Relaxed structures from a DFT study of these cases:
- Hf(NO3)4 adsorbed on hydroxylated monoclinic ZrO2(-111), with 4.5 bridging OH per nm²
- the reaction Hf(NO3)4 → Hf(NO3)3* + NO3* on hydroxylated monoclinic ZrO2(-111), with 4.5 bridging OH per nm²
- the reaction O-H* + Hf(NO3)4 → O-Hf(NO3)3* + HNO3 on hydroxylated monoclinic ZrO2(-111), with 4.5 bridging OH per nm²

They can include metastable forms and reference structures, such as a clean host or a free molecule. Learned potentials proposed many of the starting structures, and made any amorphous part.

A slab (H12O78Zr36), relaxed in r2SCAN+rVV10 with the first 45 atoms held:
126
Lattice="11.9703 0 0 -4.9808 11.1149 0 0 0 32.5" pbc="T T F"
H 0.136 2.003 6.001
H 6.455 5.707 6.001
H 0.808 9.414 6
H 7.439 2.71 6.131
H 1.79 6.416 6.131
H -3.862 10.115 6.135
O -0.314 2.757 6.399
O 6.005 6.461 6.4
O 0.357 10.167 6.4
O 7.946 3.331 6.665
O 2.297 7.037 6.664
O -3.355 10.739 6.665
O 10.665 0.424 7.316
O 5.014 4.129 7.315
O -0.636 7.834 7.316
O 4.15 0.677 7.63
O 8.146 0.699 7.563
Zr 9.684 2.355 7.648
O -1.501 4.382 7.631
O 2.496 4.404 7.561
Zr 4.033 6.059 7.648
O -3.154 8.109 7.562
O 4.819 8.087 7.63
Zr -1.617 9.764 7.648
Zr 3.741 2.632 8.046
Zr -1.91 6.337 8.046
Zr 4.411 10.042 8.046
Zr 6.226 0.108 8.101
Zr 0.575 3.813 8.1
Zr 6.894 7.518 8.101
O 1.75 2.014 8.175
O 8.07 5.719 8.178
O 2.42 9.424 8.178
Zr 0.501 0.4 8.405
Zr 6.821 4.106 8.405
Zr 1.17 7.811 8.405
O 5.89 2.14 8.743
O 0.24 5.845 8.743
O 6.559 9.55 8.743
O -0.659 2.231 9.026
O 5.661 5.936 9.027
O 0.01 9.641 9.027
O 8.57 3.07 9.241
O 2.919 6.775 9.241
O -2.731 10.48 9.24
O 3.808 3.006 9.983
O -1.85 6.714 9.99
O 4.457 10.405 9.99
O 6.684 0.188 10.322
O 1.031 3.903 10.309
O 7.349 7.609 10.326
O 0.232 0.308 10.54
O 6.558 4.019 10.55
O 0.92 7.727 10.545
Zr -0.107 5.74 10.833
Zr 6.232 9.446 10.847
Zr 5.566 2.028 10.854
O 4.249 0.465 11.024
O -1.404 4.171 11.021
O 4.92 7.871 11.052
Zr -0.29 2.334 11.165
Zr 6.05 6.04 11.201
Zr 0.387 9.745 11.177
Zr 8.613 3.557 11.261
Zr 2.986 7.274 11.271
Zr -2.682 10.962 11.257
O 9.734 1.723 11.408
O 4.081 5.435 11.444
O -1.561 9.137 11.404
Zr 2.782 3.842 11.543
Zr 8.419 0.157 11.591
Zr -2.874 7.571 11.593
O 1.768 1.864 11.859
O 8.128 5.578 11.859
O 2.442 9.272 11.913
O 7.295 1.995 12.109
O 1.647 5.704 12.096
O -3.996 9.408 12.111
O 4.539 2.893 12.448
O 5.2 10.309 12.434
O -1.062 6.627 12.454
O -0.24 2.812 13.187
O 6.111 6.451 13.216
O 0.423 10.207 13.211
O 8.971 3.651 13.395
O -2.316 11.073 13.392
O 3.303 7.363 13.494
O 2.431 3.726 13.618
O 8.071 0.061 13.685
O -3.197 7.452 13.674
Zr 1.507 1.765 14.011
Zr 7.855 5.471 14.026
Zr 2.172 9.19 14.069
O 6.54 3.874 14.249
Zr 2.061 5.727 14.177
O 0.257 0.18 14.259
Zr 7.722 2.091 14.329
Zr -3.534 9.495 14.323
Zr 4.55 3.313 14.395
Zr -1.051 6.965 14.407
Zr 5.242 10.687 14.374
O 0.973 7.55 14.483
O 9.816 1.523 14.803
Zr -1.361 3.529 14.783
O 0.185 5.147 14.817
O -1.475 8.927 14.794
O 6.49 8.932 14.783
Zr -0.695 10.974 14.796
O 5.79 1.513 14.855
Zr 5.056 7.328 14.895
O 3.933 5.264 14.984
O 3.299 1.796 15.108
O -2.298 5.457 15.109
O 3.948 9.219 15.14
O 6.827 6.258 15.677
O 0.385 2.552 15.756
O 1.027 10.028 15.775
O 8.612 3.152 16.022
O -2.645 10.573 16.018
H 0.903 3.172 16.28
H 1.534 10.61 16.348
H 1.882 0.207 16.423
H 8.165 3.899 16.433
H 6.851 6.356 16.632
O 4.738 7.253 16.878
H 4.292 8.026 17.232

A slab (H12O78Zr36), relaxed in r2SCAN+rVV10 with the first 45 atoms held:
126
Lattice="11.9703 0 0 -4.9808 11.1149 0 0 0 32.5" pbc="T T F"
H 0.136 2.003 6.001
H 6.455 5.707 6.001
H 0.808 9.414 6
H 7.439 2.71 6.131
H 1.79 6.416 6.131
H -3.862 10.115 6.135
O -0.314 2.757 6.399
O 6.005 6.461 6.4
O 0.357 10.167 6.4
O 7.946 3.331 6.665
O 2.297 7.037 6.664
O -3.355 10.739 6.665
O 10.665 0.424 7.316
O 5.014 4.129 7.315
O -0.636 7.834 7.316
O 4.15 0.677 7.63
O 8.146 0.699 7.563
Zr 9.684 2.355 7.648
O -1.501 4.382 7.631
O 2.496 4.404 7.561
Zr 4.033 6.059 7.648
O -3.154 8.109 7.562
O 4.819 8.087 7.63
Zr -1.617 9.764 7.648
Zr 3.741 2.632 8.046
Zr -1.91 6.337 8.046
Zr 4.411 10.042 8.046
Zr 6.226 0.108 8.101
Zr 0.575 3.813 8.1
Zr 6.894 7.518 8.101
O 1.75 2.014 8.175
O 8.07 5.719 8.178
O 2.42 9.424 8.178
Zr 0.501 0.4 8.405
Zr 6.821 4.106 8.405
Zr 1.17 7.811 8.405
O 5.89 2.14 8.743
O 0.24 5.845 8.743
O 6.559 9.55 8.743
O -0.659 2.231 9.026
O 5.661 5.936 9.027
O 0.01 9.641 9.027
O 8.57 3.07 9.241
O 2.919 6.775 9.241
O -2.731 10.48 9.24
O 3.807 3.005 9.982
O -1.851 6.711 9.991
O 4.456 10.403 9.991
O 6.684 0.188 10.321
O 1.029 3.903 10.309
O 7.349 7.608 10.328
O 0.233 0.307 10.54
O 0.921 7.727 10.543
O 6.558 4.019 10.55
Zr -0.107 5.739 10.832
Zr 6.232 9.446 10.848
Zr 5.567 2.027 10.855
O 4.248 0.466 11.026
O -1.404 4.171 11.029
O 4.921 7.871 11.057
Zr -0.29 2.333 11.165
Zr 6.049 6.04 11.2
Zr 0.388 9.746 11.174
Zr 8.612 3.554 11.263
Zr 2.985 7.275 11.27
Zr -2.682 10.961 11.257
O 9.734 1.722 11.405
O 4.078 5.437 11.44
O -1.561 9.137 11.404
Zr 2.781 3.843 11.542
Zr 8.419 0.156 11.593
Zr -2.874 7.571 11.594
O 1.769 1.862 11.861
O 8.127 5.576 11.863
O 2.442 9.272 11.912
O 7.295 1.992 12.112
O 1.643 5.706 12.098
O -3.995 9.406 12.114
O 4.539 2.903 12.442
O 5.205 10.312 12.435
O -1.05 6.639 12.453
O -0.243 2.802 13.187
O 6.106 6.441 13.218
O 0.427 10.203 13.204
O 8.96 3.644 13.399
O -2.312 11.068 13.395
O 3.281 7.364 13.489
O 2.428 3.726 13.616
O 8.069 0.053 13.687
O -3.193 7.448 13.674
Zr 1.504 1.765 14.013
Zr 7.849 5.464 14.029
Zr 2.173 9.197 14.071
Zr 2.061 5.727 14.18
O 0.263 0.173 14.269
Zr 7.717 2.078 14.342
O 6.54 3.866 14.287
Zr -3.528 9.488 14.331
Zr 4.544 3.309 14.391
Zr -1.052 6.952 14.407
Zr 5.247 10.682 14.377
O 0.985 7.546 14.575
O 5.769 1.491 14.787
O 9.817 1.516 14.795
Zr -1.367 3.52 14.782
O 0.176 5.137 14.799
O -1.47 8.911 14.817
O 6.497 8.925 14.784
Zr -0.692 10.986 14.786
Zr 5.053 7.324 14.895
O 3.929 5.266 14.983
O 3.288 1.809 15.117
O -2.303 5.452 15.111
O 3.962 9.204 15.122
O 6.83 6.268 15.679
O 0.379 2.552 15.757
O 1.006 10.038 15.782
O 8.625 3.14 16.026
O -2.631 10.572 16.023
H 0.898 3.166 16.286
H 0.756 9.284 16.328
H 1.899 0.209 16.425
H 8.18 3.887 16.44
H 6.848 6.338 16.636
O 4.703 7.237 16.875
H 4.314 8.037 17.239

A slab (H12HfN4O90Zr36), relaxed in r2SCAN+rVV10 with the first 45 atoms held:
143
Lattice="11.9703 0 0 -4.9808 11.1149 0 0 0 32.5" pbc="T T F"
H 0.136 2.003 6.001
H 6.455 5.707 6.001
H 0.808 9.414 6
H 7.439 2.71 6.131
H 1.79 6.416 6.131
H -3.862 10.115 6.135
O -0.314 2.757 6.399
O 6.005 6.461 6.4
O 0.357 10.167 6.4
O 7.946 3.331 6.665
O 2.297 7.037 6.664
O -3.355 10.739 6.665
O 10.665 0.424 7.316
O 5.014 4.129 7.315
O -0.636 7.834 7.316
O 4.15 0.677 7.63
O 8.146 0.699 7.563
Zr 9.684 2.355 7.648
O -1.501 4.382 7.631
O 2.496 4.404 7.561
Zr 4.033 6.059 7.648
O -3.154 8.109 7.562
O 4.819 8.087 7.63
Zr -1.617 9.764 7.648
Zr 3.741 2.632 8.046
Zr -1.91 6.337 8.046
Zr 4.411 10.042 8.046
Zr 6.226 0.108 8.101
Zr 0.575 3.813 8.1
Zr 6.894 7.518 8.101
O 1.75 2.014 8.175
O 8.07 5.719 8.178
O 2.42 9.424 8.178
Zr 0.501 0.4 8.405
Zr 6.821 4.106 8.405
Zr 1.17 7.811 8.405
O 5.89 2.14 8.743
O 0.24 5.845 8.743
O 6.559 9.55 8.743
O -0.659 2.231 9.026
O 5.661 5.936 9.027
O 0.01 9.641 9.027
O 8.57 3.07 9.241
O 2.919 6.775 9.241
O -2.731 10.48 9.24
O 3.794 3.02 9.98
O -1.865 6.702 9.998
O 4.465 10.392 9.99
O 6.685 0.179 10.311
O 1.03 3.913 10.326
O 7.35 7.597 10.33
O 0.245 0.312 10.548
O 6.555 4.024 10.537
O 0.92 7.717 10.547
Zr 5.555 2.022 10.844
Zr 6.253 9.439 10.849
Zr -0.127 5.751 10.87
O 4.245 0.466 11.027
O -1.404 4.165 11.044
O 4.92 7.873 11.089
Zr -0.281 2.34 11.169
Zr 8.614 3.542 11.246
Zr 6.048 6.036 11.162
Zr 0.393 9.741 11.159
Zr 2.971 7.253 11.265
Zr -2.686 10.958 11.279
O 9.737 1.72 11.392
O 4.079 5.438 11.434
O -1.558 9.147 11.382
Zr 8.423 0.154 11.576
Zr 2.775 3.849 11.57
Zr -2.85 7.583 11.628
O 1.771 1.887 11.89
O 8.101 5.559 11.884
O 2.47 9.249 11.904
O 7.299 1.999 12.077
O -3.991 9.398 12.133
O 1.629 5.701 12.156
O 4.535 2.9 12.415
O 5.247 10.344 12.427
O -1.088 6.634 12.479
O -0.247 2.757 13.206
O 6.087 6.447 13.211
O 0.484 10.219 13.156
O 8.957 3.631 13.383
O -2.365 11.103 13.409
O 3.259 7.315 13.497
O 8.082 0.068 13.653
O 2.489 3.771 13.691
O -3.25 7.403 13.69
Zr 1.486 1.763 14.049
Zr 7.849 5.43 13.99
Zr 2.137 9.205 14.052
Zr 7.734 2.069 14.308
O 6.556 3.88 14.27
Zr 1.992 5.721 14.288
Zr 4.585 3.229 14.38
Zr 5.278 10.717 14.357
O 0.309 0.135 14.474
Zr -1.118 6.969 14.51
O -1.434 8.98 14.492
Zr -3.481 9.444 14.45
O 5.777 1.452 14.614
O 0.964 7.54 14.575
O 0.102 5.144 14.701
Zr 5.021 7.423 14.668
O 6.458 8.859 14.731
Zr -0.679 11 14.74
O 9.828 1.525 14.767
Zr -1.388 3.516 14.803
O 3.971 9.267 15.035
O 3.289 1.794 15.12
O 4.127 5.259 15.096
O -2.39 5.395 15.115
O 0.993 10.027 15.745
O 0.378 2.625 15.764
O 8.594 3.076 16.022
O 6.37 6.203 15.981
O -2.389 10.516 16.065
H 0.892 3.255 16.286
O -3.414 7.97 16.331
H 0.726 9.321 16.348
H 8.132 3.775 16.499
H 6.983 6.798 16.455
O 3.829 7.236 16.53
H 2.188 0.121 16.562
O 5.213 3.338 16.643
O 2.326 4.895 16.774
O -1.318 7.482 16.757
H 3.787 8.035 17.065
Hf 4.543 5.408 17.167
N -2.451 7.854 17.192
N 4.611 2.689 17.626
O 4.688 1.508 17.737
N 1.888 5.376 17.922
O 0.735 5.375 18.215
O 3.983 3.469 18.386
O -2.647 8.064 18.359
O 6.281 4.895 18.5
O 2.833 5.821 18.638
O 5.401 6.841 18.626
N 6.299 6.037 19.1
O 7.049 6.321 19.973

A slab (H12O78Zr36), relaxed in r2SCAN+rVV10 with the first 45 atoms held:
126
Lattice="11.9703 0 0 -4.9808 11.1149 0 0 0 32.5" pbc="T T F"
H 0.136 2.003 6.001
H 6.455 5.707 6.001
H 0.808 9.414 6
H 7.439 2.711 6.131
H 1.79 6.416 6.131
H -3.862 10.115 6.135
O -0.314 2.757 6.399
O 6.005 6.461 6.4
O 0.357 10.167 6.4
O 7.946 3.331 6.665
O 2.297 7.037 6.664
O -3.355 10.739 6.665
O 10.665 0.424 7.316
O 5.014 4.129 7.315
O -0.636 7.834 7.316
O 4.149 0.677 7.63
O 8.146 0.699 7.563
Zr 9.684 2.355 7.648
O -1.501 4.382 7.631
O 2.496 4.404 7.561
Zr 4.033 6.059 7.648
O -3.155 8.109 7.562
O 4.819 8.087 7.63
Zr -1.617 9.764 7.648
Zr 3.741 2.632 8.046
Zr -1.91 6.337 8.046
Zr 4.411 10.042 8.046
Zr 6.226 0.108 8.101
Zr 0.575 3.813 8.1
Zr 6.894 7.518 8.101
O 1.751 2.014 8.175
O 8.07 5.719 8.178
O 2.42 9.424 8.178
Zr 0.501 0.4 8.405
Zr 6.821 4.106 8.405
Zr 1.17 7.811 8.405
O 5.89 2.14 8.743
O 0.24 5.845 8.743
O 6.559 9.55 8.743
O -0.659 2.231 9.026
O 5.661 5.936 9.027
O 0.01 9.641 9.027
O 8.57 3.07 9.241
O 2.919 6.775 9.241
O -2.731 10.48 9.241
O 3.795 3.021 9.996
O -1.844 6.725 9.991
O 4.474 10.455 9.969
O 6.683 0.202 10.304
O 1.037 3.9 10.333
O 7.352 7.601 10.306
O 0.244 0.324 10.545
O 6.569 4.032 10.545
O 0.907 7.715 10.541
Zr 5.557 2.042 10.844
Zr 6.226 9.441 10.833
Zr -0.091 5.732 10.861
O 4.248 0.472 10.994
O -1.404 4.172 11.009
O 4.908 7.863 10.977
Zr 0.391 9.742 11.123
Zr -0.266 2.335 11.214
Zr 6.031 6.049 11.166
Zr 8.626 3.57 11.26
Zr 2.972 7.249 11.254
Zr -2.687 10.998 11.271
O 4.091 5.425 11.438
O -1.542 9.151 11.445
O 9.754 1.73 11.462
Zr 8.417 0.166 11.56
Zr 2.76 3.842 11.622
Zr -2.869 7.582 11.571
O 1.793 1.885 11.917
O 8.099 5.605 11.893
O 2.444 9.281 11.854
O 7.309 2.015 12.103
O 1.648 5.692 12.135
O -3.99 9.395 12.062
O 5.112 10.204 12.394
O 4.553 2.884 12.459
O -1.109 6.615 12.469
O 0.501 10.298 13.139
O -0.186 2.941 13.21
O 6.104 6.588 13.193
O 9.013 3.707 13.395
O 3.33 7.367 13.39
O -2.262 11.075 13.396
O 8.111 0.071 13.675
O 2.452 3.737 13.746
O -3.166 7.544 13.694
O 0.172 0.218 13.762
Zr 7.847 5.531 14.025
Zr 2.246 9.19 13.996
Zr 1.515 1.73 14.148
O 0.906 7.655 14.248
Zr 7.816 2.125 14.313
O 6.608 3.926 14.269
Zr 2.089 5.795 14.336
Zr -3.601 9.574 14.256
Zr 5.265 10.714 14.304
Zr 4.615 3.285 14.392
Zr -1.081 7.074 14.405
Zr -0.547 10.998 14.66
O 5.912 1.52 14.847
O 9.857 1.541 14.793
Zr -1.321 3.623 14.768
O 0.152 5.281 14.844
O 4.19 5.251 14.794
Zr 4.958 7.267 14.778
O 6.497 8.981 14.83
O -1.573 9.112 15.034
O 3.42 1.72 15.118
O -2.337 5.557 15.118
O 4.003 9.183 15.094
O 1.117 10.003 15.727
O 0.343 2.604 15.769
O 6.711 6.338 15.76
O -3.528 11.086 15.822
O 8.695 3.189 16.023
O 2.968 6.875 16.014
H 1.64 10.648 16.215
H 7.221 6.965 16.283
H 0.193 1.898 16.408
H 8.239 3.937 16.425
H 2.508 7.621 16.415
H -2.902 11.078 16.551

A slab (H11HfN3O87Zr36), relaxed in r2SCAN+rVV10 with the first 45 atoms held:
138
Lattice="11.9703 0 0 -4.9808 11.1149 0 0 0 32.5" pbc="T T F"
H 0.136 2.003 6.001
H 6.455 5.707 6.001
H 0.808 9.414 6
H 7.439 2.711 6.131
H 1.79 6.416 6.131
H -3.862 10.115 6.135
O -0.314 2.757 6.399
O 6.005 6.461 6.4
O 0.357 10.167 6.4
O 7.946 3.331 6.665
O 2.297 7.037 6.664
O -3.355 10.739 6.665
O 10.665 0.424 7.316
O 5.014 4.129 7.315
O -0.636 7.834 7.316
O 4.149 0.677 7.63
O 8.146 0.699 7.563
Zr 9.684 2.355 7.648
O -1.501 4.382 7.631
O 2.496 4.404 7.561
Zr 4.033 6.059 7.648
O -3.155 8.109 7.562
O 4.819 8.087 7.63
Zr -1.617 9.764 7.648
Zr 3.741 2.632 8.046
Zr -1.91 6.337 8.046
Zr 4.411 10.042 8.046
Zr 6.226 0.108 8.101
Zr 0.575 3.813 8.1
Zr 6.894 7.518 8.101
O 1.751 2.014 8.175
O 8.07 5.719 8.178
O 2.42 9.424 8.178
Zr 0.501 0.4 8.405
Zr 6.821 4.106 8.405
Zr 1.17 7.811 8.405
O 5.89 2.14 8.743
O 0.24 5.845 8.743
O 6.559 9.55 8.743
O -0.659 2.231 9.026
O 5.661 5.936 9.027
O 0.01 9.641 9.027
O 8.57 3.07 9.241
O 2.919 6.775 9.241
O -2.731 10.48 9.241
O 3.8 3.016 9.99
O -1.842 6.745 9.984
O 4.471 10.437 9.984
O 6.693 0.193 10.314
O 1.035 3.895 10.312
O 7.346 7.612 10.312
O 0.246 0.324 10.54
O 6.561 4.026 10.55
O 0.911 7.722 10.545
Zr 5.567 2.033 10.847
Zr -0.096 5.734 10.856
Zr 6.22 9.452 10.851
O 4.25 0.464 10.988
O -1.416 4.181 10.98
O 4.909 7.867 11.004
Zr 0.403 9.743 11.139
Zr -0.279 2.343 11.175
Zr 6.028 6.061 11.181
Zr 8.615 3.572 11.254
Zr 2.971 7.245 11.267
Zr -2.677 10.987 11.252
O 9.748 1.739 11.428
O 4.098 5.416 11.436
O -1.539 9.155 11.463
Zr 8.441 0.157 11.589
Zr 2.766 3.847 11.59
Zr -2.872 7.578 11.564
O 1.789 1.873 11.891
O 8.076 5.622 11.874
O 2.467 9.269 11.875
O 7.314 1.994 12.106
O 1.641 5.679 12.105
O -3.987 9.411 12.074
O 5.19 10.264 12.446
O 4.532 2.855 12.452
O -1.127 6.593 12.459
O 0.517 10.323 13.144
O -0.163 2.96 13.157
O 6.086 6.605 13.246
O 8.99 3.728 13.362
O 3.329 7.3 13.397
O -2.273 11.099 13.426
O 8.109 0.05 13.702
O 2.457 3.746 13.704
O -3.169 7.528 13.688
O 0.214 0.192 13.984
Zr 7.843 5.51 14.016
Zr 2.272 9.151 14.008
Zr 1.52 1.787 14.056
O 6.582 3.883 14.18
O 0.897 7.635 14.171
Zr -3.458 9.556 14.247
Zr 7.79 2.122 14.3
Zr 2.058 5.787 14.317
Zr 4.595 3.259 14.39
Zr -1.079 7.048 14.404
Zr 5.241 10.787 14.399
O 9.861 1.626 14.588
Zr -1.334 3.634 14.723
Zr -0.504 11.006 14.693
O 0.143 5.266 14.82
O 5.882 1.52 14.864
O 4.147 5.207 14.863
Zr 4.928 7.141 14.889
O -1.473 9.086 14.919
O 4.101 9.107 14.988
O 3.364 1.713 15.107
O -2.341 5.52 15.085
O 6.665 8.929 15.172
O 0.338 2.573 15.71
O 6.682 6.114 15.737
O 1.147 9.968 15.714
O 8.718 3.162 15.992
O 2.87 6.873 15.992
O -3.462 10.509 16.144
H 1.69 10.513 16.298
H 0.161 1.907 16.384
H 8.281 3.885 16.456
H 7.216 6.459 16.459
H 2.417 7.578 16.466
O 8.541 0.187 16.685
O 5.714 11.018 16.813
O 8.516 7.704 16.912
Hf 7.208 9.462 17.043
O 5.363 8.105 17.306
N 4.504 11.108 17.436
O -1.456 7.583 17.794
N -2.527 8.116 17.753
O -2.883 9.109 18.432
N 5.449 8.047 18.604
O 4.475 10.997 18.63
O 6.408 8.768 19.059
O 4.718 7.399 19.279

A slab (H11HfN3O87Zr36), relaxed in r2SCAN+rVV10 with the first 45 atoms held:
138
Lattice="11.9703 0 0 -4.9808 11.1149 0 0 0 32.5" pbc="T T F"
H 0.136 2.003 6.001
H 6.455 5.707 6.001
H 0.808 9.414 6
H 7.439 2.71 6.131
H 1.79 6.416 6.131
H -3.862 10.115 6.135
O -0.314 2.757 6.399
O 6.005 6.461 6.4
O 0.357 10.167 6.4
O 7.946 3.331 6.665
O 2.297 7.037 6.664
O -3.355 10.739 6.665
O 10.665 0.424 7.316
O 5.014 4.129 7.315
O -0.636 7.834 7.316
O 4.15 0.677 7.63
O 8.146 0.699 7.563
Zr 9.684 2.355 7.648
O -1.501 4.382 7.631
O 2.496 4.404 7.561
Zr 4.033 6.059 7.648
O -3.154 8.109 7.562
O 4.819 8.087 7.63
Zr -1.617 9.764 7.648
Zr 3.741 2.632 8.046
Zr -1.91 6.337 8.046
Zr 4.411 10.042 8.046
Zr 6.226 0.108 8.101
Zr 0.575 3.813 8.1
Zr 6.894 7.518 8.101
O 1.75 2.014 8.175
O 8.07 5.719 8.178
O 2.42 9.424 8.178
Zr 0.501 0.4 8.405
Zr 6.821 4.106 8.405
Zr 1.17 7.811 8.405
O 5.89 2.14 8.743
O 0.24 5.845 8.743
O 6.559 9.55 8.743
O -0.659 2.231 9.026
O 5.661 5.936 9.027
O 0.01 9.641 9.027
O 8.57 3.07 9.241
O 2.919 6.775 9.241
O -2.731 10.48 9.241
O 3.803 3.016 9.987
O -1.839 6.762 9.974
O 4.466 10.44 9.985
O 6.689 0.188 10.318
O 1.034 3.892 10.309
O 7.347 7.613 10.305
O 0.249 0.33 10.539
O 6.557 4.024 10.548
O 0.916 7.73 10.546
Zr 5.562 2.028 10.85
Zr -0.099 5.737 10.843
Zr 6.226 9.457 10.847
O 4.246 0.459 10.994
O -1.414 4.175 10.961
O 4.914 7.875 10.996
Zr -0.289 2.345 11.172
Zr 8.614 3.575 11.247
Zr 6.031 6.06 11.177
Zr 0.411 9.738 11.162
Zr 2.974 7.271 11.268
Zr -2.677 10.978 11.261
O 9.745 1.741 11.44
O 4.103 5.421 11.446
O -1.531 9.151 11.485
Zr 8.43 0.147 11.6
Zr 2.774 3.852 11.569
Zr -2.881 7.582 11.556
O 1.778 1.877 11.901
O 8.08 5.624 11.858
O 2.479 9.279 11.906
O 7.31 1.994 12.096
O 1.649 5.68 12.082
O -3.988 9.417 12.074
O -1.172 6.54 12.427
O 5.22 10.305 12.435
O 4.51 2.844 12.455
O -0.191 2.947 13.183
O 6.107 6.624 13.233
O 0.541 10.383 13.155
O 9.002 3.729 13.352
O 3.381 7.309 13.382
O -2.275 11.105 13.45
O 8.114 0.071 13.72
O 2.469 3.785 13.69
O -3.163 7.526 13.689
O 0.865 7.65 13.899
Zr 1.53 1.808 14.046
Zr 7.869 5.508 14.006
O 0.257 0.203 14.088
O 6.545 3.913 14.076
Zr 2.28 9.122 14.092
Zr 2.054 5.815 14.25
Zr 7.755 2.146 14.273
Zr -1.053 7.068 14.346
Zr -3.451 9.533 14.306
Zr 4.58 3.314 14.389
Zr 5.264 10.82 14.378
O 9.825 1.65 14.692
Zr -1.349 3.637 14.748
Zr -0.505 11.037 14.676
O 5.855 1.577 14.879
O 0.186 5.324 14.875
Zr 4.968 7.191 14.857
O -1.426 9.072 14.875
O 4.096 5.253 14.982
O 4.158 9.176 14.96
O 3.337 1.759 15.124
O -2.304 5.527 15.071
O 6.658 8.915 15.165
O 0.351 2.592 15.723
O 6.72 6.101 15.69
O 2.685 7.267 15.742
O 1.114 9.985 15.722
O 8.575 3.249 15.942
O -3.379 10.241 16.253
H 8.12 3.954 16.414
H 0.817 2.936 16.491
H 7.167 6.371 16.501
H 1.582 10.356 16.475
H 2.597 7.324 16.699
O 5.499 10.887 16.734
Hf 7.124 9.423 17.121
O 5.372 7.793 17.169
O 8.278 7.533 17.385
N 10.875 0.664 17.641
O 10.282 1.671 17.831
N 4.73 8.307 18.181
O -0.069 0.275 18.257
O 3.591 8.007 18.432
N -3.164 7.869 18.532
O 5.417 9.123 18.843
O -3.596 8.987 18.96
O -2.361 7.189 19.088
